Relaxed structures from a DFT study of an adlayer of Me-amd on Co(0001)

They can include metastable forms and reference structures, such as a clean host or a free molecule. Learned potentials proposed many of the starting structures, and made any amorphous part.

A slab (C4Co64H9N2, net moment 103.6 μB), relaxed in rev-vdW-DF2 with the first 32 atoms held:
79
Lattice="9.913 0 0 -4.9565 8.5849 0 0 0 25" pbc="T T F"
Co 0 1.431 6
Co 2.478 1.431 6
Co 4.957 1.431 6
Co 7.435 1.431 6
Co -1.239 3.577 6
Co 1.239 3.577 6
Co 3.717 3.577 6
Co 6.196 3.577 6
Co -2.478 5.723 6
Co 0 5.723 6
Co 2.478 5.723 6
Co 4.957 5.723 6
Co -3.717 7.87 6
Co -1.239 7.87 6
Co 1.239 7.87 6
Co 3.717 7.87 6
Co 1.239 0.715 8.001
Co 3.717 0.715 8.001
Co 6.196 0.715 8.001
Co 8.674 0.715 8.001
Co 0 2.862 8.001
Co 2.478 2.862 8.001
Co 4.957 2.862 8.001
Co 7.435 2.862 8.001
Co -1.239 5.008 8.001
Co 1.239 5.008 8.001
Co 3.717 5.008 8.001
Co 6.196 5.008 8.001
Co -2.478 7.154 8.001
Co 0 7.154 8.001
Co 2.478 7.154 8.001
Co 4.957 7.154 8.001
Co 2.495 1.433 10.018
Co 4.984 1.421 10.045
Co 3.706 3.58 10.022
Co 6.2 3.572 10.017
Co -2.471 5.715 10.029
Co 0.006 5.722 10.037
Co 2.473 5.717 10.033
Co 4.955 5.716 10.023
Co -3.712 7.857 10.02
Co -1.23 7.864 10.031
Co 1.248 7.881 10.047
Co 3.718 7.873 10.034
Co -0.001 1.441 10.066
Co 7.453 1.421 10.086
Co -1.23 3.561 10.062
Co 1.216 3.564 10.058
Co 1.308 0.681 11.93
Co 4.893 2.894 11.932
Co 3.739 0.705 11.958
Co 2.469 2.861 11.963
Co 7.37 2.933 12.002
Co -1.233 5.016 11.975
Co 1.221 4.996 11.986
Co 3.702 5.019 11.974
Co 6.193 5.026 11.958
Co -2.455 7.143 11.968
Co 2.479 7.133 11.964
Co 4.981 7.118 11.958
Co 0.022 7.17 11.978
Co 8.767 0.614 12.097
Co 6.205 0.76 12.087
Co -0.049 2.845 12.128
N 6.97 1.863 13.586
N -0.553 1.664 13.728
C 8.11 1.131 13.992
H 1.478 1.681 14.279
H 5.274 2.921 14.274
C 0.531 1.259 14.646
H 0.649 0.166 14.729
C 6.11 2.336 14.691
H 3.715 7.893 15.024
H 1.976 8.236 15.004
C 7.926 0.11 15.091
H 5.684 1.502 15.271
H 6.687 2.997 15.362
H 0.332 1.678 15.647
H 8.013 0.578 16.088

A slab (C4Co64H9N2, net moment 103.8 μB), relaxed in rev-vdW-DF2 with the first 32 atoms held:
79
Lattice="9.913 0 0 -4.9565 8.5849 0 0 0 25" pbc="T T F"
Co 0 1.431 6
Co 2.478 1.431 6
Co 4.957 1.431 6
Co 7.435 1.431 6
Co -1.239 3.577 6
Co 1.239 3.577 6
Co 3.717 3.577 6
Co 6.196 3.577 6
Co -2.478 5.723 6
Co 0 5.723 6
Co 2.478 5.723 6
Co 4.957 5.723 6
Co -3.717 7.87 6
Co -1.239 7.87 6
Co 1.239 7.87 6
Co 3.717 7.87 6
Co 1.239 0.715 8.001
Co 3.717 0.715 8.001
Co 6.196 0.715 8.001
Co 8.674 0.715 8.001
Co 0 2.862 8.001
Co 2.478 2.862 8.001
Co 4.957 2.862 8.001
Co 7.435 2.862 8.001
Co -1.239 5.008 8.001
Co 1.239 5.008 8.001
Co 3.717 5.008 8.001
Co 6.196 5.008 8.001
Co -2.478 7.154 8.001
Co 0 7.154 8.001
Co 2.478 7.154 8.001
Co 4.957 7.154 8.001
Co -0.006 1.423 10.037
Co 2.49 1.433 10.019
Co 4.982 1.418 10.046
Co 1.236 3.577 10.035
Co 3.713 3.579 10.02
Co 6.219 3.562 10.046
Co -2.469 5.717 10.033
Co 0.004 5.721 10.039
Co 2.477 5.726 10.035
Co 4.96 5.712 10.02
Co -3.706 7.863 10.018
Co -1.229 7.865 10.033
Co 3.721 7.878 10.038
Co 7.455 1.42 10.105
Co -1.249 3.565 10.056
Co 1.245 7.884 10.057
Co 1.282 0.709 11.939
Co 4.901 2.894 11.926
Co 4.984 7.12 11.939
Co 3.712 0.703 11.96
Co 0.006 2.864 11.969
Co 2.46 2.865 11.965
Co -1.242 5.001 11.986
Co 1.23 5.013 11.985
Co 3.705 5.022 11.965
Co 6.204 5.019 11.96
Co -2.461 7.144 11.97
Co 2.479 7.147 11.97
Co 0.005 7.16 11.986
Co 6.186 0.745 12.096
Co 8.745 0.673 12.073
Co 7.402 2.857 12.094
N 6.705 1.859 13.813
H 4.81 2.86 13.885
N 8.698 0.701 14.019
H -4.403 8.175 14.18
C 7.688 1.31 14.602
C 5.611 2.495 14.564
C 9.741 0.087 14.842
H 5.951 3.38 15.128
H 5.107 1.786 15.243
H 0.382 0.839 15.43
H 4.373 7.903 15.518
C 7.578 1.419 16.099
H 7.434 2.466 16.402
H 6.705 0.854 16.462
H 8.466 1.036 16.606

A slab (C4Co64H9N2, net moment 103 μB), relaxed in rev-vdW-DF2 with the first 32 atoms held:
79
Lattice="9.913 0 0 -4.9565 8.5849 0 0 0 25" pbc="T T F"
Co 0 1.431 6
Co 2.478 1.431 6
Co 4.957 1.431 6
Co 7.435 1.431 6
Co -1.239 3.577 6
Co 1.239 3.577 6
Co 3.717 3.577 6
Co 6.196 3.577 6
Co -2.478 5.723 6
Co 0 5.723 6
Co 2.478 5.723 6
Co 4.957 5.723 6
Co -3.717 7.87 6
Co -1.239 7.87 6
Co 1.239 7.87 6
Co 3.717 7.87 6
Co 1.239 0.715 8.001
Co 3.717 0.715 8.001
Co 6.196 0.715 8.001
Co 8.674 0.715 8.001
Co 0 2.862 8.001
Co 2.478 2.862 8.001
Co 4.957 2.862 8.001
Co 7.435 2.862 8.001
Co -1.239 5.008 8.001
Co 1.239 5.008 8.001
Co 3.717 5.008 8.001
Co 6.196 5.008 8.001
Co -2.478 7.154 8.001
Co 0 7.154 8.001
Co 2.478 7.154 8.001
Co 4.957 7.154 8.001
Co 0.001 1.435 10.037
Co 2.487 1.418 10.029
Co 4.947 1.416 10.042
Co 7.445 1.432 10.03
Co -1.229 3.591 10.037
Co 1.247 3.568 10.027
Co 3.725 3.572 10.032
Co 6.202 3.567 10.025
Co -2.466 5.722 10.034
Co 2.491 5.725 10.029
Co 4.966 5.723 10.03
Co -3.711 7.878 10.015
Co 1.235 7.856 10.05
Co 3.722 7.871 10.03
Co 0.001 5.732 10.078
Co -1.227 7.854 10.091
Co 6.238 0.729 11.943
Co 1.228 0.721 11.966
Co 3.7 0.71 12.048
Co 8.682 0.715 11.978
Co 2.498 2.841 11.966
Co 0.017 2.861 11.968
Co 4.967 2.857 11.963
Co 7.452 2.88 11.971
Co 1.283 4.99 11.954
Co 3.727 4.997 11.972
Co 6.18 4.988 11.96
Co -2.543 7.124 12.021
Co 2.521 7.143 11.979
Co 4.965 7.151 11.965
Co -1.272 5.023 12.056
Co 0.127 7.155 12.227
N -0.791 5.996 13.616
N -0.808 8.313 13.603
C -1.664 7.151 13.803
H 5.449 1.138 14.474
H 0.468 4.555 14.497
C 4.753 0.35 14.793
C -0.235 5.34 14.809
H -3.264 8.039 14.939
H -3.256 6.261 14.951
C -2.615 7.153 14.98
H 3.974 0.808 15.426
H -1.039 4.87 15.4
H 0.301 6.061 15.449
H 0.355 8.194 15.389
H -2.071 7.161 15.943

A slab (C4Co64H9N2, net moment 103.6 μB), relaxed in rev-vdW-DF2 with the first 32 atoms held:
79
Lattice="9.913 0 0 -4.9565 8.5849 0 0 0 25" pbc="T T F"
Co 0 1.431 6
Co 2.478 1.431 6
Co 4.957 1.431 6
Co 7.435 1.431 6
Co -1.239 3.577 6
Co 1.239 3.577 6
Co 3.717 3.577 6
Co 6.196 3.577 6
Co -2.478 5.723 6
Co 0 5.723 6
Co 2.478 5.723 6
Co 4.957 5.723 6
Co -3.717 7.87 6
Co -1.239 7.87 6
Co 1.239 7.87 6
Co 3.717 7.87 6
Co 1.239 0.715 8.001
Co 3.717 0.715 8.001
Co 6.196 0.715 8.001
Co 8.674 0.715 8.001
Co 0 2.862 8.001
Co 2.478 2.862 8.001
Co 4.957 2.862 8.001
Co 7.435 2.862 8.001
Co -1.239 5.008 8.001
Co 1.239 5.008 8.001
Co 3.717 5.008 8.001
Co 6.196 5.008 8.001
Co -2.478 7.154 8.001
Co 0 7.154 8.001
Co 2.478 7.154 8.001
Co 4.957 7.154 8.001
Co 4.947 1.435 10.019
Co 7.446 1.43 10.024
Co -1.234 3.572 10.025
Co 1.246 3.576 10.033
Co 3.712 3.572 10.036
Co 6.194 3.572 10.025
Co -2.473 5.711 10.02
Co 0.01 5.718 10.032
Co 4.954 5.716 10.015
Co -3.713 7.873 10.044
Co -1.22 7.874 10.015
Co 1.271 7.855 10.049
Co -0.004 1.415 10.079
Co 2.458 1.42 10.052
Co 2.487 5.74 10.054
Co 3.727 7.866 10.097
Co 6.14 0.748 11.92
Co -2.401 7.125 11.932
Co 3.706 0.715 11.963
Co 2.463 2.85 11.983
Co 0.009 2.884 11.97
Co 4.944 2.872 11.973
Co 7.433 2.894 11.957
Co -1.217 4.998 11.97
Co 1.26 5.022 11.98
Co 3.727 5.003 11.974
Co 6.214 4.987 11.958
Co 0.019 7.144 11.956
Co 5.043 7.089 12.003
Co 1.217 0.673 12.094
Co 8.598 0.787 12.091
Co 2.528 7.168 12.13
N -4.486 8.14 13.608
N 3.043 8.329 13.745
C 9.242 0.264 14.035
H -2.761 7.111 14.261
H 1.014 8.287 14.296
C 6.906 0.158 14.649
H 6.762 1.25 14.693
C -3.587 7.7 14.693
C -0.497 1.28 15.138
H 0.492 1.748 15.057
H 8.664 2.076 15.071
H -3.146 8.548 15.242
H 5.777 7.049 15.398
H 2.158 8.364 15.664
H 9.329 0.809 16.134

A slab (C4Co64H9N2, net moment 104.1 μB), relaxed in rev-vdW-DF2 with the first 32 atoms held:
79
Lattice="9.913 0 0 -4.9565 8.5849 0 0 0 25" pbc="T T F"
Co 0 1.431 6
Co 2.478 1.431 6
Co 4.957 1.431 6
Co 7.435 1.431 6
Co -1.239 3.577 6
Co 1.239 3.577 6
Co 3.717 3.577 6
Co 6.196 3.577 6
Co -2.478 5.723 6
Co 0 5.723 6
Co 2.478 5.723 6
Co 4.957 5.723 6
Co -3.717 7.87 6
Co -1.239 7.87 6
Co 1.239 7.87 6
Co 3.717 7.87 6
Co 1.239 0.715 8.001
Co 3.717 0.715 8.001
Co 6.196 0.715 8.001
Co 8.674 0.715 8.001
Co 0 2.862 8.001
Co 2.478 2.862 8.001
Co 4.957 2.862 8.001
Co 7.435 2.862 8.001
Co -1.239 5.008 8.001
Co 1.239 5.008 8.001
Co 3.717 5.008 8.001
Co 6.196 5.008 8.001
Co -2.478 7.154 8.001
Co 0 7.154 8.001
Co 2.478 7.154 8.001
Co 4.957 7.154 8.001
Co 0.008 1.427 10.028
Co 2.49 1.449 10.048
Co 4.967 1.427 10.031
Co 7.443 1.426 10.036
Co -1.23 3.575 10.035
Co 1.263 3.564 10.048
Co 6.204 3.57 10.031
Co -2.47 5.719 10.035
Co 0.011 5.717 10.037
Co 2.502 5.71 10.048
Co 4.947 5.704 10.048
Co -3.705 7.862 10.026
Co -1.231 7.864 10.035
Co 1.246 7.863 10.035
Co 3.725 7.865 10.028
Co 3.703 3.585 10.091
Co 1.237 0.696 11.952
Co 3.739 0.693 11.961
Co 6.21 0.708 11.981
Co 8.677 0.713 11.97
Co 4.989 2.843 11.962
Co -0.011 2.86 11.962
Co 7.448 2.853 11.981
Co -1.231 5.004 11.983
Co 1.231 5.012 11.966
Co 6.226 5 11.961
Co -2.466 7.147 11.973
Co 0.007 7.149 11.983
Co 2.474 7.164 11.962
Co 4.973 7.165 11.952
Co 2.476 2.837 12.123
Co 3.738 5.022 12.123
N 2.598 2.886 14.054
N 3.76 4.89 14.054
H 1.251 1.282 14.203
H 4.484 6.855 14.203
C 3.261 3.84 14.719
C 1.985 1.81 14.834
C 4.391 5.956 14.834
H 2.727 1.062 15.168
H 5.409 5.681 15.166
H 1.434 2.192 15.71
H 3.786 6.243 15.711
C 3.457 3.727 16.213
H 3.496 2.679 16.527
H 4.39 4.208 16.526
H 2.63 4.211 16.76

A slab (C8Co64H18N4, net moment 103.3 μB), relaxed in rev-vdW-DF2 with the first 32 atoms held:
94
Lattice="9.913 0 0 -4.9565 8.5849 0 0 0 25" pbc="T T F"
Co 0 1.431 6
Co 2.478 1.431 6
Co 4.957 1.431 6
Co 7.435 1.431 6
Co -1.239 3.577 6
Co 1.239 3.577 6
Co 3.717 3.577 6
Co 6.196 3.577 6
Co -2.478 5.723 6
Co 0 5.723 6
Co 2.478 5.723 6
Co 4.957 5.723 6
Co -3.717 7.87 6
Co -1.239 7.87 6
Co 1.239 7.87 6
Co 3.717 7.87 6
Co 1.239 0.715 8.001
Co 3.717 0.715 8.001
Co 6.196 0.715 8.001
Co 8.674 0.715 8.001
Co 0 2.862 8.001
Co 2.478 2.862 8.001
Co 4.957 2.862 8.001
Co 7.435 2.862 8.001
Co -1.239 5.008 8.001
Co 1.239 5.008 8.001
Co 3.717 5.008 8.001
Co 6.196 5.008 8.001
Co -2.478 7.154 8.001
Co 0 7.154 8.001
Co 2.478 7.154 8.001
Co 4.957 7.154 8.001
Co 0.004 1.432 9.996
Co 2.505 1.418 10.031
Co 1.223 3.574 9.998
Co 3.724 3.573 10.006
Co 2.482 5.725 9.996
Co 4.983 5.711 10.031
Co -3.71 7.866 10.006
Co 3.701 7.866 9.998
Co 4.973 1.429 10.088
Co 7.413 1.44 10.062
Co -1.275 3.572 10.055
Co 6.207 3.585 10.074
Co -2.462 5.721 10.088
Co -0.021 5.732 10.062
Co -1.228 7.877 10.074
Co 1.203 7.864 10.055
Co 1.249 0.736 11.93
Co 8.723 0.702 11.909
Co 0.01 2.833 11.934
Co 2.433 2.887 11.908
Co 1.288 4.994 11.909
Co 3.727 5.029 11.93
Co 2.489 7.125 11.934
Co 4.911 7.18 11.908
Co 4.909 2.969 12.003
Co -2.526 7.262 12.003
Co 6.255 0.601 12.111
Co 3.726 0.791 12.083
Co 7.391 2.811 12.099
Co -1.179 4.894 12.111
Co 6.204 5.083 12.083
Co -0.044 7.103 12.098
N 4.497 1.915 13.599
N -2.938 6.207 13.599
N 6.88 1.638 13.738
N -0.554 5.93 13.738
C 5.612 1.165 14.027
C -1.823 5.457 14.027
H 8.919 1.528 14.241
H 2.806 2.998 14.231
H 1.485 5.822 14.242
H 5.283 7.289 14.232
H 8.03 0.034 14.626
C 7.958 1.135 14.612
H 0.596 4.327 14.626
C 0.524 5.428 14.612
C 3.599 2.374 14.674
C -3.835 6.667 14.675
H 6.895 4.027 15.085
H -0.541 8.321 15.087
C 5.396 0.22 15.184
H 3.114 1.539 15.207
H -1.276 3.727 15.21
C -2.038 4.512 15.183
H 5.594 5.831 15.21
H 1.202 8.02 15.212
H 4.156 2.997 15.402
H -3.279 7.291 15.401
H 7.805 1.496 15.645
H 0.369 5.788 15.646
H 5.433 0.763 16.146
H -2.002 5.054 16.146

A slab (C8Co64H18N4, net moment 104 μB), relaxed in rev-vdW-DF2 with the first 32 atoms held:
94
Lattice="9.913 0 0 -4.9565 8.5849 0 0 0 25" pbc="T T F"
Co 0 1.431 6
Co 2.478 1.431 6
Co 4.957 1.431 6
Co 7.435 1.431 6
Co -1.239 3.577 6
Co 1.239 3.577 6
Co 3.717 3.577 6
Co 6.196 3.577 6
Co -2.478 5.723 6
Co 0 5.723 6
Co 2.478 5.723 6
Co 4.957 5.723 6
Co -3.717 7.87 6
Co -1.239 7.87 6
Co 1.239 7.87 6
Co 3.717 7.87 6
Co 1.239 0.715 8.001
Co 3.717 0.715 8.001
Co 6.196 0.715 8.001
Co 8.674 0.715 8.001
Co 0 2.862 8.001
Co 2.478 2.862 8.001
Co 4.957 2.862 8.001
Co 7.435 2.862 8.001
Co -1.239 5.008 8.001
Co 1.239 5.008 8.001
Co 3.717 5.008 8.001
Co 6.196 5.008 8.001
Co -2.478 7.154 8.001
Co 0 7.154 8.001
Co 2.478 7.154 8.001
Co 4.957 7.154 8.001
Co -0.004 1.436 10.003
Co 2.503 1.412 10.029
Co 7.418 1.425 10.035
Co -1.251 3.597 10.045
Co 1.23 3.57 10
Co 3.739 3.562 10.035
Co 2.485 5.719 9.999
Co 4.966 5.72 10.017
Co -3.699 7.857 10.025
Co 3.718 7.873 10.003
Co 4.972 1.421 10.107
Co 6.185 3.57 10.055
Co -2.463 5.737 10.081
Co -0.015 5.732 10.055
Co -1.236 7.873 10.102
Co 1.215 7.874 10.052
Co 1.209 0.736 11.916
Co 8.7 0.72 11.928
Co -0.018 2.854 11.949
Co 2.434 2.879 11.905
Co 1.285 4.988 11.906
Co 3.74 5.011 11.943
Co 2.512 7.125 11.918
Co 4.931 7.145 11.929
Co 7.441 2.871 11.968
Co 6.183 4.993 11.974
Co 6.259 0.662 12.077
Co 3.721 0.766 12.081
Co 4.928 2.862 12.097
Co -1.223 5.011 12.093
Co -0.009 7.104 12.074
Co -2.545 7.205 12.079
N 4.235 1.863 13.836
N -0.514 6.034 13.836
H 2.275 2.682 13.917
H 1.458 5.247 13.916
N 6.221 0.697 14.037
N -2.497 7.2 14.043
H 2.901 7.999 14.245
H -4.086 8.538 14.274
C 5.256 1.383 14.614
C 3.148 2.511 14.582
C 0.574 5.382 14.577
C -1.54 6.501 14.615
C 7.299 0.145 14.851
C -3.576 7.752 14.853
H 3.441 3.495 14.991
H 0.294 4.383 14.957
H 5.575 6.985 15.095
H 8.02 0.926 15.16
H 2.766 1.871 15.398
H 0.937 6.005 15.415
H 1.968 8.208 15.75
H -3.211 8.206 15.791
C 5.265 1.679 16.093
C -1.566 6.172 16.087
H 4.995 2.728 16.274
H -1.265 5.128 16.25
H 6.248 1.5 16.537
H -2.564 6.309 16.514
H 4.528 1.059 16.631
H -0.861 6.804 16.655

A slab (C8Co64H18N4, net moment 103.6 μB), relaxed in rev-vdW-DF2 with the first 32 atoms held:
94
Lattice="9.913 0 0 -4.9565 8.5849 0 0 0 25" pbc="T T F"
Co 0 1.431 6
Co 2.478 1.431 6
Co 4.957 1.431 6
Co 7.435 1.431 6
Co -1.239 3.577 6
Co 1.239 3.577 6
Co 3.717 3.577 6
Co 6.196 3.577 6
Co -2.478 5.723 6
Co 0 5.723 6
Co 2.478 5.723 6
Co 4.957 5.723 6
Co -3.717 7.87 6
Co -1.239 7.87 6
Co 1.239 7.87 6
Co 3.717 7.87 6
Co 1.239 0.715 8.001
Co 3.717 0.715 8.001
Co 6.196 0.715 8.001
Co 8.674 0.715 8.001
Co 0 2.862 8.001
Co 2.478 2.862 8.001
Co 4.957 2.862 8.001
Co 7.435 2.862 8.001
Co -1.239 5.008 8.001
Co 1.239 5.008 8.001
Co 3.717 5.008 8.001
Co 6.196 5.008 8.001
Co -2.478 7.154 8.001
Co 0 7.154 8.001
Co 2.478 7.154 8.001
Co 4.957 7.154 8.001
Co 2.466 1.439 10.029
Co 4.946 1.427 9.998
Co 7.457 1.417 10.033
Co -1.213 3.569 10.036
Co 6.205 3.574 9.997
Co -2.489 5.728 10.002
Co 0.006 5.717 10.011
Co -3.739 7.861 10.031
Co -1.238 7.871 10
Co 1.263 7.853 10.033
Co -0.017 1.44 10.063
Co 1.251 3.57 10.089
Co 3.703 3.596 10.06
Co 2.484 5.732 10.083
Co 4.924 5.726 10.059
Co 3.733 7.863 10.105
Co 1.231 0.707 11.942
Co 3.719 0.686 11.939
Co 6.154 0.741 11.904
Co 5.009 2.849 11.908
Co 7.46 2.865 11.936
Co -1.296 5.038 11.917
Co 6.207 4.976 11.92
Co -2.452 7.169 11.927
Co -0.012 7.164 11.934
Co 1.171 5.087 12.01
Co 8.646 0.729 12.094
Co 2.561 2.76 12.106
Co -0.005 2.917 12.094
Co 3.665 4.979 12.101
Co 5.014 7.105 12.08
Co 2.477 7.203 12.093
N 0.768 4.011 13.598
N 3.16 3.807 13.736
N 2.997 8.31 13.838
H 5.996 0.561 13.905
C 1.906 3.259 13.975
N 5 7.175 14.04
H 5.201 3.74 14.248
H -3.219 5.969 14.227
H -0.876 5.112 14.317
C 6.848 0.344 14.584
C 4.237 3.387 14.648
C 4.009 7.82 14.62
C -0.054 4.499 14.718
H 4.303 2.295 14.78
H 0.712 1.773 14.947
C 6.072 6.62 14.861
H 7.135 1.304 15.049
H 2.448 1.406 14.969
C 1.712 2.216 15.056
H -0.496 3.673 15.305
H -3.178 7.41 15.262
H 0.553 5.137 15.39
H 1.48 8.249 15.352
H 4.078 3.856 15.638
H 5.688 6.013 15.7
H 1.798 2.656 16.068
C 3.97 8.031 16.113
H 8.582 0.459 16.36
H 3.267 7.325 16.589
H 4.955 7.885 16.568

A slab (C8Co64H18N4, net moment 103.7 μB), relaxed in rev-vdW-DF2 with the first 32 atoms held:
94
Lattice="9.913 0 0 -4.9565 8.5849 0 0 0 25" pbc="T T F"
Co 0 1.431 6
Co 2.478 1.431 6
Co 4.957 1.431 6
Co 7.435 1.431 6
Co -1.239 3.577 6
Co 1.239 3.577 6
Co 3.717 3.577 6
Co 6.196 3.577 6
Co -2.478 5.723 6
Co 0 5.723 6
Co 2.478 5.723 6
Co 4.957 5.723 6
Co -3.717 7.87 6
Co -1.239 7.87 6
Co 1.239 7.87 6
Co 3.717 7.87 6
Co 1.239 0.715 8.001
Co 3.717 0.715 8.001
Co 6.196 0.715 8.001
Co 8.674 0.715 8.001
Co 0 2.862 8.001
Co 2.478 2.862 8.001
Co 4.957 2.862 8.001
Co 7.435 2.862 8.001
Co -1.239 5.008 8.001
Co 1.239 5.008 8.001
Co 3.717 5.008 8.001
Co 6.196 5.008 8.001
Co -2.478 7.154 8.001
Co 0 7.154 8.001
Co 2.478 7.154 8.001
Co 4.957 7.154 8.001
Co 2.482 1.433 9.998
Co 4.986 1.413 10.029
Co 3.703 3.571 9.999
Co 6.2 3.572 10.007
Co -2.471 5.718 10.009
Co 4.958 5.725 10.004
Co -3.725 7.865 10.005
Co -1.22 7.858 10.023
Co -0.012 1.441 10.066
Co 7.45 1.422 10.094
Co -1.232 3.565 10.054
Co 1.206 3.584 10.057
Co 0.019 5.74 10.071
Co 2.463 5.729 10.053
Co 1.246 7.867 10.096
Co 3.688 7.87 10.064
Co 1.294 0.687 11.915
Co 3.718 0.736 11.917
Co 2.471 2.846 11.931
Co 4.908 2.877 11.91
Co -1.241 5.01 11.949
Co 3.764 4.986 11.912
Co 6.207 5.025 11.939
Co -2.498 7.145 11.924
Co 4.982 7.128 11.948
Co 7.371 2.941 12.001
Co 8.763 0.616 12.129
Co 6.219 0.778 12.084
Co -0.046 2.853 12.106
Co 1.251 4.988 12.066
Co 2.466 7.083 12.097
Co -0.049 7.216 12.074
N 6.988 1.891 13.606
N -0.527 1.741 13.734
N 1.903 5.906 13.829
C 8.145 1.201 14.028
H 3.899 5.207 13.972
N -0.067 7.092 14.036
H 1.496 1.835 14.289
H 5.254 2.897 14.251
H -1.544 8.524 14.366
C 2.971 5.23 14.581
C 0.825 6.291 14.582
H 0.733 0.282 14.722
C 0.567 1.371 14.653
C 6.103 2.348 14.691
H 2.722 4.186 14.843
C -1.163 7.609 14.845
H -2.009 6.894 14.893
H 2.054 8.361 15.146
C 8 0.248 15.188
H 3.802 8.042 15.154
H 5.692 1.511 15.282
H 6.645 3.038 15.366
H 3.237 5.781 15.502
H 0.348 1.765 15.663
H -0.846 7.864 15.871
C 0.664 5.775 15.991
H 1.067 4.758 16.077
H 8.097 0.777 16.155
H -0.394 5.747 16.278
H 1.199 6.405 16.722

A slab (C12Co64H27N6, net moment 103.7 μB), relaxed in rev-vdW-DF2 with the first 32 atoms held:
109
Lattice="9.913 0 0 -4.9565 8.5849 0 0 0 25" pbc="T T F"
Co 0 1.431 6
Co 2.478 1.431 6
Co 4.957 1.431 6
Co 7.435 1.431 6
Co -1.239 3.577 6
Co 1.239 3.577 6
Co 3.717 3.577 6
Co 6.196 3.577 6
Co -2.478 5.723 6
Co 0 5.723 6
Co 2.478 5.723 6
Co 4.957 5.723 6
Co -3.717 7.87 6
Co -1.239 7.87 6
Co 1.239 7.87 6
Co 3.717 7.87 6
Co 1.239 0.715 8.001
Co 3.717 0.715 8.001
Co 6.196 0.715 8.001
Co 8.674 0.715 8.001
Co 0 2.862 8.001
Co 2.478 2.862 8.001
Co 4.957 2.862 8.001
Co 7.435 2.862 8.001
Co -1.239 5.008 8.001
Co 1.239 5.008 8.001
Co 3.717 5.008 8.001
Co 6.196 5.008 8.001
Co -2.478 7.154 8.001
Co 0 7.154 8.001
Co 2.478 7.154 8.001
Co 4.957 7.154 8.001
Co 0.02 1.409 10.026
Co 4.961 1.455 10.003
Co 7.442 1.452 10.003
Co -1.246 3.571 10.014
Co -2.49 5.733 10.049
Co 2.469 5.706 10.023
Co 4.973 5.711 10.021
Co 1.239 7.848 10.003
Co -1.24 7.859 10.033
Co 3.719 7.857 9.992
Co 2.441 1.449 10.072
Co 3.716 3.548 10.062
Co 1.259 3.587 10.06
Co 6.204 3.6 10.082
Co 0.004 5.73 10.064
Co -3.688 7.884 10.061
Co 6.215 0.68 11.866
Co 8.642 0.678 11.9
Co 3.708 0.775 11.89
Co -0.027 2.799 11.913
Co -1.259 4.941 11.948
Co 3.697 5.023 11.923
Co 2.499 7.13 11.926
Co 4.955 7.165 11.912
Co 5.019 2.846 12.043
Co 7.412 2.826 12.046
Co 1.186 0.725 12.145
Co 2.505 2.884 12.117
Co 1.186 4.983 12.062
Co 6.173 5.075 12.068
Co -2.402 7.166 12.053
Co 0.051 7.25 12.079
N -0.165 5.08 13.558
N -1.129 7.26 13.705
N 6.335 2.733 13.826
H 6.141 0.64 13.879
C -0.026 6.443 13.916
N 6.218 5.012 14.037
N 0.844 1.177 14.062
N 2.426 2.862 14.082
H 3.772 0.774 14.153
H 3.715 4.505 14.19
H -3.922 7.056 14.192
H 4.099 8.539 14.203
H -0.689 3.227 14.402
C 6.33 1.484 14.572
C 6.349 3.843 14.62
C -1.34 8.372 14.628
C 1.633 2.028 14.746
C -0.405 4.237 14.725
C -0.192 0.535 14.863
C 3.239 3.776 14.864
H 1.851 6.091 14.86
C 6.04 6.188 14.861
C 0.964 6.711 15.035
H -2.385 8.34 14.952
H 7.286 1.272 15.072
H 1.296 7.749 15.081
H 5.529 1.459 15.329
H -1.233 4.668 15.314
H 9.115 1.282 15.406
H 4.04 3.245 15.4
H 0.477 4.179 15.381
H 5.098 6.138 15.441
H -0.699 8.307 15.52
H 2.65 4.339 15.611
H -3.036 6.358 15.563
H -4.751 8.427 15.626
H 0.54 6.448 16.023
C 6.506 3.698 16.118
C 1.627 1.979 16.262
H 7.32 3 16.358
H 1.656 0.937 16.612
H 5.596 3.296 16.591
H 6.725 4.658 16.597
H 0.712 2.425 16.683
H 2.484 2.5 16.697
